Relaxed surfaces of Pd3Se4 (Fd-3m)

Miller indices refer to the conventional cell with roughly a = 10.6 Å. A slab's termination, or an adsorbate's site, needn't be the most stable one. Unless it was free, the lattice is the bulk crystal's, which may come from another functional.

A (111) slab with O added as an adsorbate (1 O, 24 Pd and 32 Se atoms), relaxed in RPBE with the first 39 atoms held:
57
Lattice="7.5939 0 0 0 13.153 0 0 0 26.6808" pbc="T T F"
Pd 5.695 3.912 6.245
Se 5.695 1.689 7.386
Se 1.898 8.308 7.396
Se 1.898 1.309 7.643
Se 0.041 4.617 7.628
Se 3.756 4.617 7.628
Se 3.809 11.159 7.605
Se 7.582 11.159 7.605
Se 5.695 7.885 7.694
Pd 1.898 6.121 8.611
Pd 5.695 12.389 8.72
Pd 1.898 12.24 8.915
Pd 0.008 2.414 8.959
Pd 3.788 2.414 8.959
Pd 5.695 5.679 8.989
Pd 0.009 8.996 8.974
Pd 3.788 8.996 8.974
Se 3.801 0.185 10.233
Se 7.59 0.185 10.233
Se 5.695 3.473 10.297
Se 1.898 10.086 10.263
Se 3.851 6.809 10.386
Se 7.54 6.809 10.386
Se 1.898 3.089 10.538
Se 5.695 9.665 10.572
Pd 1.898 5.469 11.369
Pd 5.695 12.019 11.464
Pd 1.898 1.092 12.082
Pd 5.695 7.676 12.098
Pd 1.898 9.903 12.717
Pd 5.695 3.3 12.812
Se 5.695 5.679 13.643
Se 1.898 12.257 13.608
Se 0.054 1.96 13.795
Se 3.743 1.96 13.795
Se 1.898 5.296 13.884
Se 0.004 8.584 13.948
Se 3.793 8.584 13.948
Se 5.695 11.836 13.918
Pd 1.898 3.113 15.204
Pd 3.806 6.352 15.218
Pd 7.585 6.352 15.218
Pd 5.695 9.682 15.264
Pd 3.838 12.91 15.26
Pd 7.552 12.91 15.26
Pd 1.898 9.523 15.456
Pd 5.695 2.595 15.591
Se 1.898 0.912 16.467
Se 5.695 7.459 16.539
Se 3.861 4.155 16.553
Se 7.53 4.155 16.553
Se 0.01 10.731 16.595
Se 3.787 10.731 16.595
Se 5.695 0.44 16.845
Se 1.898 7.017 16.818
Pd 1.898 4.788 17.939
O 1.898 1.109 18.129

A (111) slab with O added as an adsorbate (1 O, 24 Pd and 32 Se atoms), relaxed in RPBE with the first 39 atoms held:
57
Lattice="7.5939 0 0 0 13.153 0 0 0 26.6808" pbc="T T F"
Pd 5.695 3.912 6.245
Se 5.695 1.689 7.386
Se 1.898 8.308 7.396
Se 1.898 1.309 7.643
Se 0.041 4.617 7.628
Se 3.756 4.617 7.628
Se 3.809 11.159 7.605
Se 7.582 11.159 7.605
Se 5.695 7.885 7.694
Pd 1.898 6.121 8.611
Pd 5.695 12.389 8.72
Pd 1.898 12.24 8.915
Pd 0.008 2.414 8.959
Pd 3.788 2.414 8.959
Pd 5.695 5.679 8.989
Pd 0.009 8.996 8.974
Pd 3.788 8.996 8.974
Se 3.801 0.185 10.233
Se 7.59 0.185 10.233
Se 5.695 3.473 10.297
Se 1.898 10.086 10.263
Se 3.851 6.809 10.386
Se 7.54 6.809 10.386
Se 1.898 3.089 10.538
Se 5.695 9.665 10.572
Pd 1.898 5.469 11.369
Pd 5.695 12.019 11.464
Pd 1.898 1.092 12.082
Pd 5.695 7.676 12.098
Pd 1.898 9.903 12.717
Pd 5.695 3.3 12.812
Se 5.695 5.679 13.643
Se 1.898 12.257 13.608
Se 0.054 1.96 13.795
Se 3.743 1.96 13.795
Se 1.898 5.296 13.884
Se 0.004 8.584 13.948
Se 3.793 8.584 13.948
Se 5.695 11.836 13.918
Pd 3.822 12.97 15.125
Pd 1.9 3.082 15.175
Pd 3.818 6.343 15.217
Pd 7.574 6.34 15.215
Pd 5.699 9.688 15.265
Pd 7.576 12.986 15.306
Pd 1.909 9.589 15.455
Pd 5.676 2.383 15.609
Se 1.997 0.869 16.474
Se 3.836 4.096 16.544
Se 7.529 4.116 16.512
Se 5.696 7.467 16.541
Se 0.005 10.775 16.592
Se 3.822 10.852 16.562
Se 1.902 7.048 16.781
Se 6.156 0.681 17.355
Pd 1.877 4.828 17.909
O 7.182 1.35 18.501

A (111) slab (24 Pd and 32 Se atoms), relaxed in RPBE with the first 39 atoms held:
56
Lattice="7.5939 0 0 0 13.153 0 0 0 26.6808" pbc="T T F"
Pd 5.695 3.912 6.245
Se 5.695 1.689 7.386
Se 1.898 8.308 7.396
Se 1.898 1.309 7.643
Se 0.041 4.617 7.628
Se 3.756 4.617 7.628
Se 3.809 11.159 7.605
Se 7.582 11.159 7.605
Se 5.695 7.885 7.694
Pd 1.898 6.121 8.611
Pd 5.695 12.389 8.72
Pd 1.898 12.24 8.915
Pd 0.008 2.414 8.959
Pd 3.788 2.414 8.959
Pd 5.695 5.679 8.989
Pd 0.009 8.996 8.974
Pd 3.788 8.996 8.974
Se 3.801 0.185 10.233
Se 7.59 0.185 10.233
Se 5.695 3.473 10.297
Se 1.898 10.086 10.263
Se 3.851 6.809 10.386
Se 7.54 6.809 10.386
Se 1.898 3.089 10.538
Se 5.695 9.665 10.572
Pd 1.898 5.469 11.369
Pd 5.695 12.019 11.464
Pd 1.898 1.092 12.082
Pd 5.695 7.676 12.098
Pd 1.898 9.903 12.717
Pd 5.695 3.3 12.812
Se 5.695 5.679 13.643
Se 1.898 12.257 13.608
Se 0.054 1.96 13.795
Se 3.743 1.96 13.795
Se 1.898 5.296 13.884
Se 0.004 8.584 13.948
Se 3.793 8.584 13.948
Se 5.695 11.836 13.918
Pd 1.898 3.089 15.081
Pd 0.007 6.347 15.237
Pd 3.79 6.347 15.237
Pd 3.813 12.934 15.228
Pd 7.578 12.934 15.228
Pd 5.695 9.68 15.264
Pd 5.695 2.683 15.55
Pd 1.898 9.465 15.482
Se 5.695 7.453 16.537
Se 1.898 0.959 16.561
Se 0.003 4.081 16.59
Se 3.793 4.081 16.59
Se 0.014 10.763 16.567
Se 3.783 10.763 16.567
Se 1.898 7.176 16.718
Se 5.695 0.48 16.775
Pd 1.898 3.137 17.924

A (111) slab with CO added as an adsorbate (1 C, 1 O, 24 Pd and 32 Se atoms), relaxed in RPBE with the first 39 atoms held:
58
Lattice="7.5939 0 0 0 13.153 0 0 0 26.6808" pbc="T T F"
Pd 5.695 3.912 6.245
Se 5.695 1.689 7.386
Se 1.898 8.308 7.396
Se 1.898 1.309 7.643
Se 0.041 4.617 7.628
Se 3.756 4.617 7.628
Se 3.809 11.159 7.605
Se 7.582 11.159 7.605
Se 5.695 7.885 7.694
Pd 1.898 6.121 8.611
Pd 5.695 12.389 8.72
Pd 1.898 12.24 8.915
Pd 0.008 2.414 8.959
Pd 3.788 2.414 8.959
Pd 5.695 5.679 8.989
Pd 0.009 8.996 8.974
Pd 3.788 8.996 8.974
Se 3.801 0.185 10.233
Se 7.59 0.185 10.233
Se 5.695 3.473 10.297
Se 1.898 10.086 10.263
Se 3.851 6.809 10.386
Se 7.54 6.809 10.386
Se 1.898 3.089 10.538
Se 5.695 9.665 10.572
Pd 1.898 5.469 11.369
Pd 5.695 12.019 11.464
Pd 1.898 1.092 12.082
Pd 5.695 7.676 12.098
Pd 1.898 9.903 12.717
Pd 5.695 3.3 12.812
Se 5.695 5.679 13.643
Se 1.898 12.257 13.608
Se 0.054 1.96 13.795
Se 3.743 1.96 13.795
Se 1.898 5.296 13.884
Se 0.004 8.584 13.948
Se 3.793 8.584 13.948
Se 5.695 11.836 13.918
Pd 1.898 3.095 15.182
Pd 3.807 6.343 15.217
Pd 7.584 6.343 15.217
Pd 3.803 12.928 15.202
Pd 7.588 12.928 15.202
Pd 5.695 9.682 15.266
Pd 1.898 9.571 15.437
Pd 5.695 2.714 15.566
Se 1.898 0.884 16.485
Se 3.804 4.155 16.535
Se 7.586 4.155 16.535
Se 5.695 7.455 16.53
Se 0.016 10.767 16.572
Se 3.781 10.767 16.572
Se 5.695 0.498 16.75
Se 1.898 6.927 16.832
Pd 1.898 4.931 18.31
C 1.898 3.64 19.762
O 1.898 2.889 20.635

A (531) slab (36 Pd and 48 Se atoms), relaxed in r2SCAN+rVV10 with the first 33 atoms held:
84
Lattice="12.8579 0 0 -2.143 12.6781 0 0 0 25.1037" pbc="T T F"
Se 10.715 7.331 10.583
Se 5.443 0.747 10.724
Se 4.456 7.273 10.689
Se 11.872 1.006 10.865
Pd 4.286 2.898 10.964
Pd 2.143 11.229 11.186
Pd 2.143 6.882 11.407
Se 7.415 8.774 11.506
Se 0.986 9.033 11.647
Se 1.973 2.507 11.682
Se 8.572 2.449 11.788
Pd 1.071 0.181 12.073
Pd 7.5 0.181 12.073
Pd 6.429 6.52 12.073
Se 4.286 10.591 12.358
Se 11.872 4.007 12.499
Se 10.885 10.533 12.464
Se 5.443 4.266 12.64
Pd 10.715 6.158 12.738
Pd 10.715 1.811 12.96
Pd 8.572 10.142 13.182
Se 0.986 12.034 13.28
Se 7.415 12.293 13.421
Se 8.402 5.767 13.457
Se 2.143 5.709 13.563
Pd 1.071 3.441 13.848
Pd 7.5 3.441 13.848
Pd 0 9.78 13.848
Se 0 1.173 14.132
Se 6.599 1.115 14.238
Se 5.443 7.267 14.274
Se -0.986 7.527 14.415
Pd 4.286 9.418 14.513
Se 3.669 6.48 7.137
Se 2.302 12.18 7.227
Pd 2.618 4.38 7.853
Se 7.082 2.407 8.12
Se 1.116 2.487 8.183
Pd 2.812 0.827 8.344
Se 0.15 8.462 8.264
Se 6.457 8.452 8.302
Pd 6.435 0.04 8.563
Se 4.943 3.671 8.607
Pd 5.619 6.097 8.585
Pd -0.951 6.334 8.747
Se 10.961 4.12 8.938
Pd 2.495 7.857 8.928
Se 9.765 10.127 8.926
Se 3.23 10.426 9.015
Se 1.237 5.49 9.492
Pd 8.642 7.976 9.45
Pd 8.707 3.499 9.561
Se 7.631 5.752 9.913
Se 6.29 11.916 9.93
Se 0.026 11.914 10.013
Pd -1.034 9.548 10.223
Pd 0.034 3.315 10.282
Pd 5.358 9.579 10.315
Pd 8.628 11.376 10.772
Pd 4.281 5.018 14.713
Se 3.296 2.701 15.063
Se 9.59 2.687 15.067
Pd 4.552 0.393 15.264
Pd 10.334 5.228 15.304
Se 8.452 8.838 15.342
Se 1.987 8.994 15.345
Pd 6.744 10.515 15.534
Pd 1.026 6.684 15.601
Pd 8.399 0.512 15.726
Pd 7.448 6.647 15.669
Se 6.404 4.407 15.922
Se -0.142 4.468 15.908
Se -1.365 10.526 15.957
Se 4.392 11.379 16.085
Pd 10.251 12.657 16.25
Pd 10.551 8.317 16.505
Se 2.943 5.593 16.805
Pd 1.961 3.341 16.932
Se 8.026 12.057 16.95
Pd 0.648 10.119 17.203
Se 9.306 6.309 17.295
Se 1.243 12.473 17.321
Se 1.325 1.062 17.521
Se -0.092 7.808 17.585

A (310) slab (42 Pd and 56 Se atoms), relaxed in r2SCAN+rVV10:
98
Lattice="10.4985 0 0 0 16.5995 0 0 0 26.0316" pbc="T T F"
Se 7.398 12.115 6.818
Se 8.685 4.112 7.1
Se 5.372 5.862 8.012
Se 10.234 5.805 8.087
Pd 7.78 6.27 8.181
Se 10.428 13.579 8.208
Pd 7.99 14.009 8.182
Se 5.495 14.219 8.187
Pd 6.81 10.469 8.345
Pd 8.694 2.059 8.431
Pd 6.677 3.881 8.651
Se 2.824 0.186 8.785
Se 2.334 8.589 8.8
Se 7.968 8.515 9.037
Se 7.82 16.459 8.95
Pd 5.304 16.557 8.967
Pd 10.436 8.61 9.125
Se 0.036 11.21 9.23
Se 5.067 2.35 9.539
Pd 3.828 6.806 9.606
Pd 1.31 15.042 9.578
Pd 2.621 2.488 9.713
Pd 2.463 10.897 9.669
Se 0.121 2.562 9.845
Se 4.986 10.861 9.822
Se 2.478 4.89 10.484
Pd 10.437 5.001 10.471
Se 2.709 13.206 10.533
Pd 5.252 13.283 10.532
Se 7.908 5.053 10.626
Se 7.769 13.323 10.578
Se 10.315 7.392 11.241
Pd 7.77 7.491 11.343
Se 5.38 15.644 11.337
Pd 6.481 3.264 11.411
Pd 9.228 11.535 11.373
Pd 7.89 15.723 11.376
Se 10.414 15.855 11.447
Se 5.247 7.561 11.459
Se 7.992 1.495 12.227
Pd 0.004 1.67 12.203
Se 2.498 1.788 12.18
Pd 5.159 9.969 12.2
Se 2.654 10.096 12.162
Se 7.686 9.851 12.281
Se 0.08 4.134 12.833
Se 5.062 12.399 12.872
Pd 3.922 0 13.016
Pd 2.577 4.154 12.998
Pd 1.251 8.3 13.016
Pd 2.577 12.445 13.034
Se 5.062 4.2 13.159
Se 0.08 12.466 13.199
Pd 5.159 6.631 13.832
Se 7.686 6.749 13.751
Pd 0.004 14.929 13.829
Se 7.992 15.104 13.804
Se 2.654 6.504 13.869
Se 2.498 14.812 13.852
Se 10.414 0.745 14.585
Se 5.247 9.038 14.573
Pd 6.481 13.336 14.62
Pd 7.89 0.877 14.656
Se 5.38 0.955 14.695
Pd 9.228 5.065 14.659
Pd 7.77 9.109 14.689
Se 10.315 9.208 14.791
Se 7.908 11.546 15.406
Pd 5.252 3.316 15.5
Se 7.769 3.277 15.454
Se 2.709 3.394 15.498
Se 2.478 11.709 15.547
Pd 10.437 11.599 15.56
Se 4.986 5.738 16.21
Se 0.121 14.037 16.187
Pd 2.621 14.112 16.319
Pd 2.463 5.702 16.362
Pd 3.828 9.794 16.425
Pd 1.31 1.557 16.453
Se 5.067 14.25 16.492
Se 0.036 5.389 16.802
Pd 10.436 7.99 16.906
Se 7.968 8.085 16.994
Pd 5.304 0.043 17.065
Se 7.82 0.141 17.081
Se 2.334 8.01 17.232
Se 2.824 16.413 17.246
Pd 6.677 12.718 17.38
Pd 8.694 14.541 17.601
Pd 6.81 6.13 17.687
Se 5.495 2.381 17.845
Pd 7.99 2.59 17.849
Se 10.428 3.02 17.823
Pd 7.78 10.329 17.85
Se 10.234 10.794 17.945
Se 5.372 10.737 18.02
Se 8.685 12.487 18.932
Se 7.398 4.485 19.213

A (511) slab (36 Pd and 48 Se atoms), relaxed in r2SCAN+rVV10 with the first 33 atoms held:
84
Lattice="7.4235 0 0 -3.7118 19.2869 0 0 0 26.5632" pbc="T T F"
Pd -1.856 18.93 11.029
Se 1.856 5.244 11.141
Se 0.148 15.029 11.181
Se 3.564 15.029 11.181
Se 5.568 5.187 11.341
Pd 1.856 16.787 11.786
Se 1.856 9.099 12.231
Se 5.568 9.043 12.432
Se 0.148 18.544 12.392
Se 3.564 18.544 12.392
Pd -1.856 14.644 12.544
Pd 5.568 1.071 12.797
Pd 0 10.715 12.797
Pd 3.712 10.715 12.797
Pd 1.856 6.786 13.049
Se -0.148 2.886 13.201
Se 3.859 2.886 13.201
Se 1.856 12.387 13.161
Se -1.856 12.33 13.362
Pd 5.568 4.643 13.807
Se 1.856 16.243 14.252
Se -0.148 6.401 14.412
Se 3.859 6.401 14.412
Se -1.856 16.186 14.452
Pd 1.856 2.5 14.564
Pd 5.568 8.215 14.817
Pd 0 17.858 14.817
Pd 3.712 17.858 14.817
Pd 1.856 13.929 15.07
Se 5.568 0.244 15.182
Se -0.148 10.029 15.222
Se 3.859 10.029 15.222
Se 1.856 0.187 15.382
Se 3.609 0.682 7.39
Se 0.43 0.364 7.592
Pd 1.912 2.32 7.987
Se -1.894 14.319 8.056
Se 0.199 4.151 8.315
Se 3.511 4.203 8.304
Se 1.857 14.215 8.434
Pd 5.665 0.434 8.504
Pd 1.845 5.985 8.794
Pd -0.082 15.84 8.767
Pd 3.737 15.865 8.785
Se -1.899 17.583 8.916
Se 0.2 7.824 9.101
Se 3.499 7.821 9.086
Se 1.829 17.371 9.25
Pd -1.845 12.365 9.464
Pd 1.856 9.526 9.778
Se 0.171 11.38 10.325
Se 3.545 11.391 10.311
Se 1.879 1.951 10.425
Se 5.568 1.959 10.409
Pd 5.559 7.518 10.429
Pd 0.03 3.582 10.779
Pd 3.699 3.601 10.77
Pd 1.855 13.244 10.769
Pd -1.862 11.774 15.841
Se 5.661 4.06 16.355
Se 3.805 13.492 16.416
Se 1.964 4.153 16.471
Se -0.1 13.548 16.487
Pd 1.825 9.624 16.579
Pd 0.123 5.74 16.842
Pd 3.811 5.703 16.83
Pd -1.895 15.236 16.813
Pd 5.372 1.68 17.194
Se 5.587 7.391 17.214
Se 3.692 16.906 17.227
Se -0.128 16.993 17.239
Pd 2.357 1.907 17.252
Pd 1.757 15.156 17.508
Se 2.045 7.316 17.609
Pd -2.028 18.632 17.808
Pd 3.94 9.022 18.146
Se 0.162 1.276 18.3
Se -2.01 11.051 18.267
Se 3.796 0.642 18.714
Se 1.847 10.956 18.742
Pd 3.629 12.683 18.832
Pd -0.037 12.595 18.858
Se -1.9 14.293 19.191
Se 1.768 14.034 19.73

A (531) slab (36 Pd and 48 Se atoms), relaxed in r2SCAN+rVV10 with the first 32 atoms held:
84
Lattice="12.8579 0 0 -2.143 12.6781 0 0 0 24.8921" pbc="T T F"
Se 4.286 4.071 10.548
Se 10.885 4.013 10.654
Se 9.729 10.165 10.689
Se 3.3 10.424 10.83
Pd 8.572 12.316 10.929
Pd 8.572 7.969 11.15
Pd 8.572 3.622 11.372
Se 0.986 5.514 11.471
Se 7.415 5.773 11.612
Se 6.259 11.925 11.647
Se 0 11.867 11.753
Pd 0 3.26 12.038
Pd -1.071 9.599 12.038
Pd 5.357 9.599 12.038
Se 10.715 7.331 12.323
Se 4.456 7.273 12.428
Se 5.443 0.747 12.464
Se 11.872 1.006 12.605
Pd 4.286 2.898 12.703
Pd 2.143 11.229 12.925
Pd 2.143 6.882 13.147
Se 7.415 8.774 13.245
Se 1.973 2.507 13.421
Se 0.986 9.033 13.386
Se 8.572 2.449 13.527
Pd 1.071 0.181 13.812
Pd 7.5 0.181 13.812
Pd 6.429 6.52 13.812
Se 4.286 10.591 14.097
Se 11.872 4.007 14.238
Se 10.885 10.533 14.203
Se 5.443 4.266 14.379
Se 10.003 3.259 7.114
Se 3.595 4.489 7.365
Pd 8.947 1.213 7.883
Se 6.834 5.288 8.174
Se -1.39 11.88 8.182
Se -0.017 5.188 8.254
Se 5.649 11.79 8.252
Se 11.331 0.382 8.511
Pd 11.971 2.828 8.535
Pd 5.493 3.242 8.495
Se 3.589 6.684 8.502
Se 4.609 0.911 8.747
Pd 10.896 9.566 8.705
Pd 9.086 4.693 8.944
Se 9.835 7.276 9.045
Pd 7.681 10.679 9.056
Pd 2.181 4.739 9.407
Pd 2.377 0.363 9.565
Se 7.496 2.244 9.55
Se 1.153 2.499 9.85
Se 6.473 8.679 9.949
Se 0.102 8.563 9.953
Pd 5.475 6.255 10.121
Pd 6.47 0.039 10.216
Pd -1.044 6.329 10.286
Pd 2.475 7.972 10.562
Pd 10.845 6.206 14.474
Pd 10.709 1.8 14.678
Pd 8.582 10.095 14.942
Se 0.973 12.037 15.033
Se 8.506 5.69 15.083
Pd 3.102 8.57 15.107
Se 7.473 12.23 15.085
Pd 3.768 1.974 15.308
Se 2.149 5.8 15.355
Pd 1.122 3.471 15.568
Pd 7.471 3.456 15.556
Pd -0.164 9.736 15.645
Se -0.006 1.206 15.853
Se 6.116 1.305 15.875
Se 5.252 7.445 15.908
Se 11.466 7.696 16.428
Pd 4.244 5.272 16.515
Pd 8.213 0.499 16.775
Se 9.503 2.531 16.778
Se 9.126 8.677 16.862
Pd 7.613 6.795 16.989
Se 1.637 8.977 17.097
Pd 0.93 6.649 17.256
Se 2.968 3.311 17.382
Se 6.441 4.7 17.55
Se 0.691 4.292 17.89

A (311) slab (48 Pd and 64 Se atoms), relaxed in r2SCAN+rVV10:
112
Lattice="12.8579 0 0 4.286 14.215 0 0 0 26.9416" pbc="T T F"
Se 9.306 4.996 7.567
Se 3.531 8.356 7.746
Se 1.567 1.411 7.83
Se 7.351 1.767 7.923
Se 9.818 8.54 7.91
Se 4.417 12.203 8.145
Se 2.471 4.852 8.171
Se 10.208 12.948 8.186
Pd 11.071 6.508 8.648
Pd 12.317 2.044 8.845
Pd 3.456 2.645 8.795
Pd 4.359 6.273 8.827
Pd 5.24 9.908 8.779
Pd 6.49 13.452 8.83
Pd 12.483 13.905 8.808
Pd 14.56 9.422 8.891
Pd 7.786 3.885 9.048
Pd 8.398 6.755 8.977
Pd 9.674 10.683 9.003
Se 6.224 7.74 9.349
Se 4.376 0.326 9.359
Se 13.715 11.64 9.434
Se 10.509 0.576 9.484
Se 13.09 7.624 9.547
Se 7.235 11.199 9.5
Se 5.339 4.11 9.629
Se 11.984 4.33 9.569
Pd 14.141 5.399 10.322
Pd 15.954 12.63 10.26
Se 2.359 3.245 11.123
Se 9.792 6.721 11.084
Se 10.767 10.328 11.147
Se 4.167 10.473 11.065
Se 5.21 13.701 11.091
Se 3.325 6.585 11.159
Se 11.885 13.995 11.196
Se 8.708 3.323 11.263
Pd 7.479 7.405 11.481
Pd 5.289 0.309 11.706
Pd 11.831 8.104 11.734
Pd 9.657 1.047 11.849
Pd 10.812 4.551 11.829
Pd 12.78 11.721 11.796
Pd 6.277 11.573 11.868
Pd 4.38 4.478 11.982
Pd 1.123 1.553 12.349
Se 12.855 5.898 12.417
Pd 3.159 8.687 12.379
Se 14.836 13.005 12.465
Se 13.719 9.504 12.625
Se 11.684 2.34 12.669
Se 7.377 9.488 12.793
Se 8.347 12.717 12.769
Se 5.464 2.415 12.899
Se 6.365 5.716 12.921
Pd 9.553 10.605 13.405
Pd 7.591 3.61 13.537
Se 10.779 8.499 14.02
Se 11.68 11.8 14.043
Se 9.767 4.727 14.149
Se 8.797 1.498 14.173
Se 3.425 4.711 14.316
Se 5.46 11.875 14.273
Se 2.308 1.21 14.477
Se 4.289 8.317 14.524
Pd 13.985 5.528 14.563
Pd 16.021 12.662 14.593
Pd 12.764 9.737 14.959
Pd 4.364 2.494 15.146
Pd 10.867 2.642 15.074
Pd 6.332 9.664 15.112
Pd 7.487 13.168 15.093
Pd 5.313 6.111 15.208
Pd 11.855 13.906 15.236
Pd 9.665 6.81 15.461
Se 5.259 0.22 15.746
Se 8.436 10.892 15.679
Se 6.377 3.887 15.794
Se 13.819 7.63 15.783
Se 14.785 10.97 15.819
Se 11.934 0.514 15.85
Se 12.977 3.742 15.877
Se 7.351 7.494 15.858
Pd 3.003 8.816 16.62
Pd 1.189 1.585 16.682
Se 11.805 10.105 17.312
Se 9.909 3.016 17.442
Se 4.054 6.591 17.395
Se 5.16 9.885 17.372
Se 3.429 2.575 17.508
Se 6.634 13.639 17.458
Se 10.92 6.475 17.592
Se 12.767 13.889 17.582
Pd 7.47 3.532 17.939
Pd 9.358 10.33 17.894
Pd 8.746 7.46 17.964
Pd 4.661 0.31 18.133
Pd 10.654 0.763 18.112
Pd 2.584 4.793 18.051
Pd 12.784 7.942 18.114
Pd 13.688 11.57 18.146
Pd 4.827 12.171 18.096
Pd 11.904 4.307 18.163
Pd 6.073 7.707 18.293
Se 6.936 1.267 18.756
Se 12.727 2.012 18.797
Se 14.673 9.363 18.771
Se 7.326 5.675 19.032
Se 9.793 12.448 19.019
Se 15.577 12.803 19.112
Se 13.613 5.859 19.195
Se 7.838 9.219 19.375

A (511) slab (36 Pd and 48 Se atoms), relaxed in r2SCAN+rVV10 with the first 33 atoms held:
84
Lattice="7.4235 0 0 -3.7118 19.2869 0 0 0 26.7153" pbc="T T F"
Pd 1.856 16.787 11.181
Se 5.568 3.101 11.293
Se -0.148 12.886 11.333
Se 3.859 12.886 11.333
Se 1.856 3.044 11.494
Pd -1.856 14.644 11.939
Se 5.568 6.956 12.383
Se -0.148 16.401 12.544
Se 3.859 16.401 12.544
Se 1.856 6.9 12.584
Pd 1.856 12.501 12.696
Pd 0 8.572 12.949
Pd 3.712 8.572 12.949
Pd -1.856 18.215 12.949
Pd 5.568 4.643 13.201
Se -1.856 10.244 13.313
Se 0.148 0.743 13.353
Se 3.564 0.743 13.353
Se 1.856 10.187 13.514
Pd 1.856 2.5 13.959
Se -1.856 14.1 14.404
Se 0.148 4.258 14.564
Se 3.564 4.258 14.564
Se 1.856 14.043 14.605
Pd 5.568 0.357 14.717
Pd 1.856 6.072 14.969
Pd 0 15.715 14.969
Pd 3.712 15.715 14.969
Pd -1.856 11.786 15.222
Se -1.856 17.388 15.334
Se 0.148 7.886 15.374
Se 3.564 7.886 15.374
Se 1.856 17.331 15.534
Se -3.303 18.023 7.226
Se 0.827 17.304 7.639
Pd 5.992 0.032 8.042
Se 1.835 12.224 8.168
Se 4 1.942 8.467
Se -0.005 2.202 8.485
Se -1.847 12.094 8.595
Pd -1.408 17.597 8.571
Pd 2.127 3.588 8.705
Pd 5.582 3.836 8.938
Pd 0.021 13.739 8.92
Pd 3.681 13.732 8.862
Se 1.823 15.442 9.08
Se 3.763 5.559 9.153
Se -0.263 5.715 9.174
Se -1.844 15.284 9.426
Pd 1.832 10.29 9.645
Pd 5.485 7.36 9.925
Se -0.176 9.236 10.467
Se 3.842 9.248 10.482
Se -1.828 19.055 10.548
Se 1.895 19.097 10.46
Pd 1.729 5.412 10.647
Pd -0.001 1.446 10.926
Pd 3.758 1.414 10.937
Pd -1.859 11.097 10.925
Pd 1.861 9.643 15.983
Se 1.87 1.903 16.549
Se 5.605 2.018 16.612
Se 0.108 11.352 16.56
Se 3.59 11.451 16.594
Pd 5.574 7.431 16.795
Pd 0.026 3.588 16.972
Pd 3.727 3.559 16.977
Pd 1.799 13.122 16.964
Se 1.879 5.188 17.347
Se -0.046 14.776 17.384
Se 3.569 14.876 17.394
Pd -2.061 18.812 17.365
Pd 2.317 19.067 17.412
Se 5.583 5.113 17.596
Pd -1.984 13.046 17.652
Pd 1.657 16.502 17.965
Se 1.825 9.028 18.419
Se 0.141 18.426 18.47
Se 5.532 8.961 18.755
Se 3.76 17.797 18.87
Pd -0.039 10.583 18.96
Pd 3.68 10.585 18.961
Se 1.813 12.234 19.362
Se -1.894 11.96 19.888
